Relaxed structures from a DFT study of gaseous IrF3Cl; name: chlorotrifluoroiridium

They can include metastable forms and fragments. An ion may have rearranged or come apart. Learned potentials proposed many of the starting structures.

The neutral form of IrF3Cl (1 Cl, 3 F and 1 Ir atoms, quartet), relaxed in ωB97X-D3(BJ):
5
pbc="F F F"
Ir -0.043 0.003 -0.008
F -0.428 -1.059 1.444
F -1.864 0.087 -0.364
F 0.24 1.071 -1.477
Cl 2.095 -0.102 0.405

The cation of IrF3Cl (1 Cl, 3 F and 1 Ir atoms, charge +1, singlet), relaxed in ωB97X-D3(BJ):
5
pbc="F F F"
Ir -0.207 0.141 0.021
F -0.417 0.128 1.801
F -1.344 -0.851 -0.946
F 0.389 1.66 -0.721
Cl 1.578 -1.076 -0.154

The anion of IrF3Cl (1 Cl, 3 F and 1 Ir atoms, charge -1, triplet), relaxed in ωB97X-D3(BJ):
5
pbc="F F F"
Ir -0.055 0.002 -0.01
F -0.428 -1 1.521
F -1.964 0.082 -0.377
F 0.248 1.008 -1.554
Cl 2.199 -0.093 0.42
